Relaxed structures from a DFT study of the aqueous equilibrium H2P2O7²⁻ ⇌ HP2O7³⁻ + H⁺; ligand, in any protonation state: pyrophosphate

They can include metastable forms and fragments. Learned potentials proposed many of the starting structures.

A dissolved species (1 H, 7 O and 2 P atoms, charge -3, singlet), relaxed in B3LYP-D4 in a continuum of water:
10
pbc="F F F"
O 0.775 -1.479 1.554
P 0.592 -1.335 0.069
O -0.957 -1.541 -0.321
O 1.434 -2.199 -0.821
O 0.837 0.205 -0.361
P -0.143 1.534 -0.022
O 0.269 2.012 1.354
O -1.561 0.946 -0.069
O 0.167 2.492 -1.152
H -1.413 -0.635 -0.231

A dissolved species (1 H, 7 O and 2 P atoms, charge -3, singlet), relaxed in B3LYP-D4 in a continuum of water:
10
pbc="F F F"
O 1.955 0.981 -1.787
P 1.341 -0.2 -1.055
O 0.322 -0.985 -1.863
O 2.348 -1.064 -0.313
O 0.456 0.577 0.163
P -0.711 0.042 1.119
O -0.504 -1.392 1.495
O -2.029 0.041 0.163
O -0.884 1.068 2.198
H -2.294 0.932 -0.119

A dissolved species (1 H, 7 O and 2 P atoms, charge -3, singlet), relaxed in B3LYP-D4 in a continuum of water:
10
pbc="F F F"
O -2.31 -0.534 0.028
P -1.401 -0.013 1.128
O -0.983 -1.066 2.141
O -1.847 1.303 1.744
O 0.035 0.43 0.353
P 0.774 -0.253 -0.896
O 0.206 0.289 -2.174
O 0.876 -1.735 -0.717
O 2.284 0.317 -0.696
H 2.366 1.261 -0.909

A dissolved species with 12 outer waters (25 H, 19 O and 2 P atoms, charge -3, singlet), relaxed in B3LYP-D4 in a continuum of water:
46
pbc="F F F"
O 0.693 -1.626 1.934
P 0.598 -1.643 0.428
O -0.936 -1.554 -0.021
O 1.253 -2.787 -0.281
O 1.22 -0.278 -0.151
P 0.561 1.236 -0.271
O 1.29 2.084 0.751
O -0.925 1.033 0.049
O 0.817 1.657 -1.707
H -1.217 -0.586 0.026
O 0.123 4.529 0.956
H 0.56 3.638 0.95
H -0.696 4.396 1.457
O -2.649 2.543 -1.478
H -2.116 1.967 -0.878
H -2.026 3.279 -1.658
O 1.695 -5.151 1.112
H 1.497 -4.829 2.017
H 1.549 -4.347 0.563
O -1.409 -1.675 -2.883
H -1.376 -0.709 -3.093
H -1.33 -1.711 -1.91
O -1.2 1.013 -3.434
H -1.908 1.487 -2.951
H -0.408 1.216 -2.877
O -1.56 1.443 2.694
H -1.408 1.339 1.723
H -0.651 1.356 3.054
O 1.263 -2.479 -3.031
H 1.346 -2.645 -2.063
H 0.314 -2.229 -3.123
O -1.774 -1.33 3.275
H -0.931 -1.53 2.817
H -1.869 -0.365 3.125
O 2.417 0.061 -3.325
H 1.871 0.624 -2.732
H 2.032 -0.84 -3.228
O -0.368 4.242 -1.819
H 0.108 3.387 -1.908
H -0.24 4.468 -0.871
O 1.085 -3.797 3.524
H 0.924 -2.997 2.964
H 0.217 -4.017 3.895
O 1.19 0.839 3.185
H 1.324 1.36 2.355
H 1.048 -0.07 2.839

A dissolved species with 12 outer waters (25 H, 19 O and 2 P atoms, charge -3, singlet), relaxed in B3LYP-D4 in a continuum of water:
46
pbc="F F F"
O 0.859 -0.849 1.6
P 0.26 -1.321 0.301
O -1.328 -1.397 0.426
O 0.793 -2.619 -0.24
O 0.485 -0.207 -0.835
P -0.409 1.141 -1.196
O -0.141 2.142 -0.078
O -1.848 0.619 -1.194
O 0.116 1.577 -2.542
H -1.767 -0.69 -0.137
O 3.341 -1.833 2.239
H 2.452 -1.443 2.06
H 3.543 -2.303 1.399
O -2.285 -1.357 -3.117
H -1.578 -2.014 -2.935
H -2.142 -0.645 -2.453
O 2.873 -3.813 4.08
H 2.001 -4.17 3.855
H 3.03 -3.102 3.408
O -0.671 1.33 2.467
H -0.159 0.496 2.373
H -0.553 1.728 1.569
O 2.925 1.735 -2.013
H 2.874 1.637 -1.04
H 1.985 1.708 -2.294
O -3.834 2.053 0
H -3.753 1.717 0.922
H -3.147 1.534 -0.485
O -1.204 4.044 -3.005
H -1.552 4.174 -2.096
H -0.705 3.2 -2.935
O -1.99 4.168 -0.244
H -2.77 3.578 -0.138
H -1.244 3.534 -0.117
O -0.273 -3.286 -2.654
H 0.125 -3.082 -1.77
H -0.692 -4.152 -2.542
O 2.402 1.617 0.855
H 1.52 1.947 0.559
H 2.181 0.72 1.166
O -3.357 0.957 2.541
H -2.365 1.034 2.539
H -3.531 0.008 2.454
O 3.467 -3.099 -0.258
H 2.486 -2.96 -0.297
H 3.581 -4.059 -0.199

A dissolved species with 12 outer waters (25 H, 19 O and 2 P atoms, charge -3, singlet), relaxed in B3LYP-D4 in a continuum of water:
46
pbc="F F F"
O 0.884 -2.078 1.789
P 0.355 -1.573 0.476
O -1.204 -1.918 0.344
O 1.079 -2.033 -0.759
O 0.377 0.03 0.483
P -0.751 1.215 0.707
O -0.535 1.743 2.107
O -2.097 0.505 0.529
O -0.435 2.212 -0.397
H -1.754 -1.075 0.433
O 0.146 -1.132 -3.196
H 0.541 -1.375 -2.326
H -0.224 -0.225 -3.076
O 3.473 1.792 0.942
H 2.861 2.325 1.499
H 3.031 1.77 0.065
O 1.898 -4.666 1.765
H 1.999 -4.772 0.795
H 1.538 -3.754 1.845
O -2.151 -2.454 -2.315
H -1.862 -2.47 -1.382
H -1.373 -2.053 -2.771
O 2.073 1.794 -1.509
H 2.27 2.589 -2.025
H 1.172 1.951 -1.138
O 0.628 4.667 0.101
H 0.221 3.786 -0.1
H 1.308 4.786 -0.578
O 0.312 -0.257 3.844
H 0.537 -0.951 3.186
H -0.008 0.486 3.283
O -3.403 0.047 -1.863
H -3.083 -0.861 -2.066
H -2.986 0.25 -0.993
O 1.639 3.349 2.39
H 1.421 3.97 1.661
H 0.864 2.733 2.37
O -1.133 1.334 -2.91
H -0.852 1.7 -2.037
H -2.007 0.934 -2.702
O 1.994 -4.563 -1.073
H 1.675 -3.628 -0.993
H 2.896 -4.49 -1.418
O -3.689 0.182 2.721
H -3.114 0.31 1.927
H -4.531 -0.133 2.364

A dissolved species with 12 outer waters (25 H, 19 O and 2 P atoms, charge -3, singlet), relaxed in B3LYP-D4 in a continuum of water:
46
pbc="F F F"
O 0.852 1.068 -1.843
P 0.85 -0.088 -0.846
O -0.047 -1.234 -1.26
O 2.238 -0.524 -0.397
O 0.224 0.588 0.52
P -1.123 0.456 1.37
O -1.178 -0.875 2.062
O -2.288 0.509 0.281
O -1.158 1.684 2.242
H -2.129 1.22 -0.425
O 0.143 -3.796 -0.663
H -0.152 -4.272 -1.453
H 0.086 -2.826 -0.907
O -0.566 3.895 0.635
H -0.758 3.171 1.275
H 0.355 3.716 0.326
O 2.952 -3.149 -0.872
H 2.07 -3.563 -0.79
H 2.754 -2.193 -0.73
O 1.894 3.278 -0.507
H 2.518 2.782 0.069
H 1.51 2.562 -1.065
O 1.517 -1.868 2.107
H 1.855 -1.442 1.294
H 0.584 -1.571 2.153
O -2.022 -3.281 1.077
H -1.293 -3.573 0.487
H -1.699 -2.423 1.447
O -2.277 -1.423 -2.798
H -2.924 -1.598 -2.082
H -1.436 -1.285 -2.298
O 3.511 1.469 0.928
H 3.104 0.703 0.444
H 4.443 1.468 0.664
O -2.531 1.688 4.593
H -2.042 1.692 3.732
H -2.793 2.61 4.73
O -1.596 2.346 -1.462
H -1.313 3.019 -0.797
H -0.744 1.923 -1.732
O 3.074 1.344 -3.39
H 2.267 1.229 -2.827
H 3.753 1.651 -2.771
O -3.817 -1.759 -0.42
H -3.26 -2.419 0.057
H -3.41 -0.909 -0.155

A dissolved species with 12 outer waters (25 H, 19 O and 2 P atoms, charge -3, singlet), relaxed in B3LYP-D4 in a continuum of water:
46
pbc="F F F"
O 2.184 0.903 -0.561
P 1.45 -0.41 -0.381
O 0.468 -0.718 -1.523
O 2.333 -1.578 0.002
O 0.476 -0.186 0.934
P -1.106 -0.075 1.168
O -1.468 -0.95 2.334
O -1.718 -0.688 -0.171
O -1.455 1.387 1.308
H -0.997 -0.741 -0.881
O -0.21 -3.14 -2.504
H 0.363 -3.361 -3.253
H 0.088 -2.242 -2.207
O 2.742 1.995 -2.963
H 2.756 2.951 -2.811
H 2.572 1.598 -2.068
O 0.027 2.222 3.642
H 0.317 1.321 3.906
H -0.521 2.055 2.848
O 0.536 -0.501 4.25
H -0.242 -0.7 3.682
H 1.266 -0.963 3.784
O -3.024 2.736 -0.54
H -2.506 2.268 0.156
H -2.339 2.975 -1.209
O 0.555 3.003 0.13
H 1.199 2.295 -0.119
H -0.156 2.506 0.591
O 2.26 -2.206 2.742
H 2.363 -1.914 1.807
H 1.438 -2.746 2.71
O -0.247 -3.467 2.357
H -0.725 -2.608 2.305
H 0.044 -3.663 1.435
O -0.878 3.339 -2.206
H -0.302 3.296 -1.403
H -0.608 2.544 -2.723
O 0.963 -3.954 -0.08
H 0.477 -3.847 -0.927
H 1.512 -3.131 -0.04
O -4.083 0.328 -1.426
H -3.36 -0.193 -1.026
H -3.818 1.248 -1.19
O 0.137 1.106 -3.532
H 1.047 1.478 -3.531
H 0.189 0.43 -2.813

A dissolved species with 12 outer waters (25 H, 19 O and 2 P atoms, charge -3, singlet), relaxed in B3LYP-D4 in a continuum of water:
46
pbc="F F F"
O 1.171 0.897 -2.035
P 0.774 -0.374 -1.282
O -0.366 -1.134 -1.93
O 1.971 -1.239 -0.922
O 0.26 0.144 0.199
P -1.027 0.857 0.827
O -1.979 -0.203 1.326
O -1.758 1.597 -0.368
O -0.51 1.832 1.849
H -1.194 2.302 -0.835
O 3.158 2.188 -0.547
H 3.467 1.431 0.002
H 2.481 1.772 -1.131
O -3.455 0.298 3.569
H -2.925 0.11 2.756
H -3.906 -0.536 3.764
O -0.086 -3.878 -1.694
H 0.485 -3.902 -0.896
H -0.191 -2.907 -1.852
O 3.085 0.828 -3.958
H 3.898 1.061 -3.486
H 2.386 0.826 -3.256
O 1.268 3.703 0.796
H 2.01 3.174 0.417
H 0.686 3.038 1.232
O -2.939 -1.412 -1.017
H -2.046 -1.301 -1.427
H -2.806 -0.995 -0.139
O -2.5 -4.046 -0.301
H -1.669 -4.143 -0.824
H -2.805 -3.145 -0.568
O 3.763 -0.201 0.781
H 3.089 -0.622 0.18
H 3.362 -0.229 1.662
O -0.126 3.216 -1.585
H 0.363 3.561 -0.801
H 0.395 2.411 -1.848
O -1.115 -2.786 1.833
H -1.377 -1.848 1.68
H -1.634 -3.289 1.166
O 1.38 -3.355 0.696
H 0.541 -3.101 1.148
H 1.628 -2.558 0.164
O -2.033 4.015 2.485
H -1.683 4.722 1.923
H -1.495 3.223 2.246
